Relaxed crystal structures

SrCuScTe3 (Cmcm), relaxed in HSE06:
{"group": "Cmcm", "cell": {"a": 4.261, "b": 14.367, "c": 10.956}, "sites": [["Sr", "4c", 0, 0.2432, 0.25], ["Cu", "4c", 0, 0.5302, 0.25], ["Sc", "4a", 0, 0, 0], ["Te", "4c", 0, 0.9228, 0.25], ["Te", "8f", 0, 0.3642, 0.5547]]}

AgCu2SbTe4 (I-42m), relaxed in HSE06:
{"group": "I-42m", "cell": {"a": 6.272, "c": 12.118}, "sites": [["Ag", "2a", 0, 0, 0], ["Cu", "4d", 0, 0.5, 0.25], ["Sb", "2b", 0, 0, 0.5], ["Te", "8i", 0.2521, 0.2521, 0.1394]]}

AgCu2SbTe4 (I-42m), relaxed in r2SCANh:
{"group": "I-42m", "cell": {"a": 6.232, "c": 12.123}, "sites": [["Ag", "2a", 0, 0, 0], ["Cu", "4d", 0, 0.5, 0.25], ["Sb", "2b", 0, 0, 0.5], ["Te", "8i", 0.2502, 0.2502, 0.1405]]}

Cu2HgSiSeS3 (Pmn21), relaxed in HSE06:
{"group": "Pmn2_1", "cell": {"a": 7.723, "b": 6.559, "c": 6.414}, "sites": [["Cu", "4b", 0.2353, 0.167, 0], ["Hg", "2a", 0, 0.3462, 0.4927], ["Si", "2a", 0, 0.677, 0.9742], ["S", "2a", 0, 0.3604, 0.8912], ["Se", "2a", 0, 0.7122, 0.3287], ["S", "4b", 0.2222, 0.8373, 0.8584]]}

AgCu2SbTe4 (I-4), relaxed in HSE06:
{"group": "I-4", "cell": {"a": 6.201, "c": 12.415}, "sites": [["Cu", "2a", 0, 0, 0], ["Sb", "2b", 0, 0, 0.5], ["Cu", "2c", 0, 0.5, 0.25], ["Ag", "2d", 0, 0.5, 0.75], ["Te", "8g", 0.2264, 0.2515, 0.1275]]}
